Relaxed surfaces of SnTiPbO6 (P-1)

Miller indices refer to the conventional cell with roughly a = 4.8 Å, b = 5.7 Å, c = 8.0 Å, alpha = 77.1°, beta = 90.3°, gamma = 90.1°. A slab's termination, or an adsorbate's site, needn't be the most stable one. Unless it was free, the lattice is the bulk crystal's, which may come from another functional.

A (11-1) slab (48 O, 8 Pb, 8 Sn and 8 Ti atoms), relaxed in r2SCAN+rVV10:
72
Lattice="7.4983 0 0 -1.5559 9.0969 0 0 0 26.859" pbc="T T F"
O 2.114 4.95 7.298
O 0.824 1.869 7.706
O 1.008 7.295 7.932
O 5.619 8.459 7.914
O -0.617 4.499 8.216
Ti 2.509 6.291 8.428
Pb -0.965 6.671 8.368
Sn 1.265 3.63 8.542
O 4.508 5.649 8.455
O 5.591 1.755 8.609
O 3.221 2.877 8.74
Ti -0.135 0.873 8.892
Sn 5.104 3.727 8.891
Pb 3.554 0.797 9.071
O 3.076 8.106 9.31
O 1.665 0.162 9.771
O 1.843 5.282 9.837
O 0.366 2.608 10.055
O -0.922 6.751 10.472
O 7.013 0.138 10.813
O 5.218 3.868 10.872
O 4.117 1.243 11.135
Ti -0.247 8.389 11.464
Pb 3.621 8.463 11.465
O 3.869 6.34 11.594
O 1.44 7.569 11.712
O 2.586 3.558 11.947
Sn 1.987 5.563 11.902
Sn 5.761 5.578 11.917
Pb 0.466 2.635 12.12
O 0.123 4.767 12.143
Ti 4.224 2.75 12.302
O 1.504 0.815 12.588
O 6.101 1.965 12.9
O -1.209 7.301 12.907
O 4.885 4.372 13.297
O 3.542 8.621 13.562
O 3.882 1.932 13.959
O 2.138 5.693 13.952
O 0.981 3.081 14.271
Ti 5.76 1.147 14.557
Pb 2.019 1.262 14.739
O 0.806 8.227 14.717
O 7.398 0.338 14.912
Sn 2.667 7.416 14.942
Sn -1.058 7.43 14.957
O -0.511 5.424 15.147
O 4.558 6.654 15.265
Pb 4.806 4.53 15.394
Ti 1.176 4.605 15.395
O 5.867 2.653 15.724
O 4.765 0.028 15.987
O 2.97 3.759 16.046
O 1.851 6.242 16.387
O 2.119 1.289 16.804
O -0.914 7.711 17.022
O 0.82 3.735 17.088
O 5.352 4.888 17.549
Pb 6.429 3.1 17.788
Sn 4.879 0.169 17.968
Ti 2.62 3.024 17.967
O 6.762 1.02 18.119
Sn 1.22 0.266 18.317
O 4.393 2.141 18.25
Ti 5.919 6.703 18.431
O 3.92 7.344 18.404
Pb 1.894 6.323 18.491
O 1.546 8.494 18.643
O 2.809 4.535 18.945
O -0.079 5.698 18.927
O 1.661 2.027 19.153
O -1.185 8.044 19.561

A (1-11) slab (48 O, 8 Pb, 8 Sn and 8 Ti atoms), relaxed in r2SCAN+rVV10:
72
Lattice="7.399 0 0 -1.7612 9.2887 0 0 0 27.152" pbc="T T F"
O 4.118 6.21 7.409
O 5.532 8.915 7.721
O 5.729 3.832 8.035
O 0.94 2.923 8.169
Pb 3.729 4.442 8.456
O 1.734 5.309 8.553
O -0.472 6.405 8.593
Ti -0.107 4.367 8.682
Sn 5.03 7.317 8.813
O 0.934 9.248 8.771
Pb 0.777 1.009 8.927
Sn 1.333 7.237 8.992
O 3.114 8.235 9.241
Ti 4.333 0.845 9.543
O 3.458 2.529 9.458
O 6.082 1.428 9.747
O 4.465 5.693 10.04
O -0.244 4.218 10.544
O -1.556 8.356 10.482
O 1.256 1.83 10.988
O 1.203 6.926 10.986
O 3.855 0.766 11.3
Ti 2.85 2.53 11.643
Pb 6.585 2.326 11.658
O 2.444 4.409 11.703
O 4.706 3.291 11.816
Sn 4.365 5.291 11.992
Sn 0.579 5.307 12.094
O 3.901 7.269 12.202
Ti 5.656 8.205 12.257
O 6.167 6.226 12.402
Pb 2.086 8.205 12.445
O 6.425 0.505 12.688
O 0.003 8.758 12.868
O 0.045 3.64 13.143
O 2.735 2.263 13.489
O 1.455 6.377 13.663
O 4.145 5 14.009
O 2.425 9.171 14.284
O 5.164 8.135 14.464
Pb 2.104 0.435 14.707
O 5.422 2.415 14.75
Ti 5.933 0.435 14.895
O 0.289 1.371 14.95
Sn 3.61 3.333 15.058
Sn -0.175 3.349 15.16
O -0.516 5.349 15.336
O 1.746 4.231 15.449
Ti 1.34 6.11 15.509
Pb 5.004 6.314 15.494
O 0.335 7.875 15.852
O 2.987 1.715 16.166
O 2.934 6.81 16.164
O 4.433 4.422 16.608
O 5.746 0.285 16.67
O -0.275 2.948 17.112
O 5.507 7.212 17.405
Ti -0.143 7.795 17.609
O 0.732 6.112 17.694
O 1.076 0.405 17.911
Sn 2.857 1.403 18.16
Pb 3.413 7.631 18.225
Sn 6.559 1.323 18.339
O 1.494 8.681 18.381
Ti 4.297 4.274 18.47
O 4.662 2.236 18.559
O 2.456 3.332 18.599
Pb 0.461 4.198 18.696
O 3.25 5.718 18.983
O 5.859 4.809 19.117
O 4.296 9.015 19.431
O 0.072 2.43 19.743

A (110) slab (36 O, 6 Pb, 6 Sn and 6 Ti atoms), relaxed in r2SCAN+rVV10:
54
Lattice="7.4983 0 0 1.5249 7.8881 0 0 0 25.2014" pbc="T T F"
O 2.361 7.539 7.458
O 6.074 4.458 7.7
O 2.07 2.678 8.125
Pb 5.022 6.097 8.228
O 7.168 7.107 8.212
O 3.106 5.182 8.421
Ti 1.434 6.323 8.427
O 3.218 0.221 8.677
Sn 1.286 1.032 8.887
O 6.877 1.809 8.891
Sn 5.087 0.911 9.175
Ti 2.681 3.619 9.528
O 0.952 4.723 9.471
O 4.469 2.796 9.562
Pb 6.554 3.789 9.712
O 1.936 7.309 9.918
O 5.555 5.651 10.287
O 1.851 2.038 10.607
O 5.215 0.209 11.029
O 2.966 4.666 11.295
O 6.577 3.038 11.697
Pb 2.011 6.479 11.868
Ti 5.759 6.533 11.942
O 4.118 7.415 11.919
O 7.611 5.562 12.099
O 0.124 0.568 12.555
Sn 2.005 1.387 12.601
Sn 5.754 1.387 12.601
O 3.886 2.205 12.646
O 5.422 5.099 13.102
O 1.417 3.246 13.282
Ti 7.274 4.129 13.259
Pb 3.524 4.183 13.334
O 6.456 7.624 13.504
O 2.569 5.996 13.906
O 6.293 2.565 14.173
O 2.159 0.736 14.594
O 7.478 5.011 14.914
O 3.599 3.352 15.283
Pb 6.479 6.872 15.489
O 8.564 7.865 15.64
O 4.582 5.938 15.731
Ti 2.854 7.043 15.673
Sn 6.421 1.862 16.026
O 4.631 0.964 16.31
Sn 2.724 1.741 16.314
O 0.792 2.553 16.525
Ti 4.101 4.339 16.774
O 2.429 5.479 16.78
O 5.865 3.554 16.989
Pb 8.011 4.564 16.974
O 1.94 0.095 17.077
O 6.959 6.204 17.501
O 3.174 3.122 17.744

A (1-10) slab (36 O, 6 Pb, 6 Sn and 6 Ti atoms), relaxed in r2SCAN+rVV10:
54
Lattice="7.399 0 0 1.2611 7.9345 0 0 0 25.2634" pbc="T T F"
O 4.315 1.015 7.312
O 7.821 4.27 7.985
O 7.105 1.704 8.135
O 4.095 6.282 8.085
Pb 5.143 2.598 8.263
O 3.101 3.46 8.401
Ti 1.35 2.836 8.565
O 1.876 0.912 8.946
Sn 4.99 7.834 8.915
O 6.935 6.944 8.953
Sn 1.35 7.902 9.109
O 5.659 4.248 9.433
Ti 7.357 5.143 9.604
O 1.715 6.016 9.64
Pb 3.627 5.115 9.769
O 4.575 1.501 10.067
O 0.921 3.422 10.243
O 4.552 6.822 10.695
O 7.269 0.502 11.016
O 3.486 3.829 11.489
O 7.158 5.723 11.535
Ti 4.368 2.141 11.822
O 2.616 1.248 11.936
Pb 0.781 2.163 12.004
O 6.107 2.871 12.051
O 4.874 0.36 12.637
O 2.431 6.349 12.627
Sn 4.283 7.322 12.632
Sn 7.983 7.322 12.632
O 1.199 3.838 13.212
Pb 6.525 4.546 13.26
O 4.69 5.46 13.327
Ti 2.937 4.568 13.442
O 7.547 0.986 13.728
O 3.82 2.88 13.775
O 7.435 6.207 14.247
O 4.014 7.822 14.568
O 6.384 3.287 15.02
O 2.73 5.208 15.196
Pb 3.678 1.594 15.495
O 5.591 0.693 15.623
Ti 7.348 1.566 15.659
O 1.647 2.46 15.831
Sn 7.217 6.741 16.154
O 5.429 5.796 16.317
Sn 3.576 6.81 16.348
O 1.632 7.7 16.311
Ti 5.955 3.873 16.699
O 4.205 3.249 16.863
Pb 2.162 4.111 17
O 7.6 5.005 17.128
O 3.21 0.427 17.179
O 6.883 2.438 17.279
O 2.991 5.694 17.951

A (001) slab (24 O, 4 Pb, 4 Sn and 4 Ti atoms), relaxed in r2SCAN+rVV10:
36
Lattice="4.7677 0 0 -0.0775 5.7226 0 0 0 29.8486" pbc="T T F"
O 3.193 1.205 7.551
O 3.711 4.289 7.601
Pb 2.281 2.897 8.347
Ti 4.308 0.047 8.46
O 0.686 1.647 9.097
O 1.164 4.593 9.168
O 3.607 0.186 10.18
O 3.13 3.064 10.293
Sn 4.613 1.865 10.968
Sn 2.09 4.667 11.03
O 1.203 0.583 11.773
O 0.77 3.41 11.962
O 3.625 2.055 12.761
O 3.192 4.842 12.798
Ti 4.39 3.689 13.622
Pb 2.129 0.938 13.683
O 0.844 4.934 14.383
O 0.753 2.197 14.676
O 3.353 3.236 15.173
O 3.262 0.5 15.466
Ti 4.483 1.745 16.227
Pb 1.977 4.495 16.166
O 0.914 0.591 17.051
O 0.481 3.379 17.088
O 3.336 2.024 17.887
O 2.902 4.851 18.076
Sn 2.016 0.767 18.818
Sn 4.26 3.569 18.881
O 0.976 2.37 19.556
O 0.499 5.248 19.669
O 2.942 0.841 20.68
O 3.42 3.786 20.751
Ti 4.566 5.387 21.389
Pb 1.825 2.537 21.501
O 0.395 1.145 22.248
O 0.913 4.229 22.298

A (11-1) slab (72 O, 12 Pb, 12 Sn and 12 Ti atoms), relaxed in r2SCAN+rVV10 with the first 36 atoms held:
108
Lattice="7.4983 0 0 -1.5559 9.0969 0 0 0 33.1182" pbc="T T F"
O 3.506 8.639 13.609
O 2.125 5.707 13.949
O 3.899 1.974 13.963
O 0.994 3.07 14.289
Ti 5.75 1.131 14.628
Pb 2.059 1.238 14.667
O 0.799 8.225 14.783
O 7.41 0.332 14.913
Sn -1.076 7.425 14.994
Sn 2.673 7.425 14.994
O -0.508 5.421 15.076
O 4.548 6.624 15.205
Pb 4.844 4.515 15.322
Ti 1.152 4.622 15.361
O 5.909 2.683 15.7
O 4.778 0.046 16.04
O 3.004 3.778 16.025
O 1.841 6.211 16.379
O 1.981 1.399 16.739
O 0.818 3.831 17.093
O -0.956 7.563 17.078
O 5.411 4.926 17.418
Ti 2.669 2.987 17.757
Pb 6.476 3.094 17.796
O 6.772 0.985 17.913
O 4.33 2.189 18.043
Sn 1.148 0.184 18.124
Sn 4.898 0.184 18.124
O 3.909 7.277 18.205
O 1.467 8.481 18.335
Pb 1.763 6.371 18.451
Ti 5.57 6.479 18.49
O 2.828 4.539 18.83
O 1.697 1.902 19.17
O -0.077 5.635 19.155
O -1.24 8.067 19.509
O 2.12 4.951 7.31
O 0.829 1.871 7.713
O 1.026 7.304 7.936
O 5.625 8.457 7.915
O -0.606 4.5 8.217
Ti 2.525 6.293 8.437
Pb -0.95 6.671 8.356
O 4.518 5.648 8.454
O 5.598 1.751 8.608
Sn 1.277 3.629 8.555
O 3.23 2.868 8.744
Ti -0.127 0.871 8.896
Sn 5.112 3.723 8.881
Pb 3.565 0.781 9.068
O 3.088 8.099 9.332
O 1.669 0.16 9.77
O 1.857 5.283 9.844
O 0.372 2.605 10.064
O -0.907 6.756 10.461
O 7.017 0.138 10.823
O 5.228 3.872 10.861
O 4.118 1.24 11.133
Ti -0.241 8.384 11.461
Pb 3.631 8.476 11.506
O 3.879 6.351 11.6
O 1.447 7.573 11.721
Sn 1.997 5.564 11.905
Sn 5.774 5.597 11.904
O 2.586 3.555 11.95
Pb 0.433 2.636 12.132
O 0.128 4.772 12.137
Ti 4.234 2.752 12.272
O 1.517 0.823 12.568
O 6.091 1.944 12.914
O -1.198 7.312 12.915
O 4.894 4.374 13.253
O 6.426 3.235 19.865
O 5.019 0.297 20.203
O 5.229 5.665 20.204
O 2.305 6.786 20.55
Ti -0.412 4.857 20.846
O 3.694 2.837 20.981
Pb 3.389 4.973 20.986
Sn 1.825 2.045 21.213
Sn 5.546 2.013 21.214
O 1.235 4.054 21.168
O 2.375 0.036 21.397
O -0.057 1.258 21.518
Pb -1.365 8.23 21.612
Ti 2.507 8.322 21.657
O -0.296 6.369 21.986
O 6.092 3.737 22.257
O 4.303 7.471 22.295
O 4.729 0.853 22.658
O 3.45 5.004 23.055
O 1.965 2.326 23.275
O 2.152 7.449 23.348
O -0.822 8.607 23.786
Pb 0.257 6.828 24.05
Sn 6.208 3.886 24.237
Ti 3.948 6.738 24.222
O 0.592 4.741 24.374
O 5.722 5.858 24.51
Sn 2.545 3.98 24.563
Ti 1.297 1.316 24.682
O 6.802 1.961 24.664
Pb 4.772 0.938 24.762
O 4.427 3.109 24.901
O 2.796 0.305 25.182
O 4.139 8.249 25.203
O 2.993 5.738 25.405
O 1.701 2.658 25.808
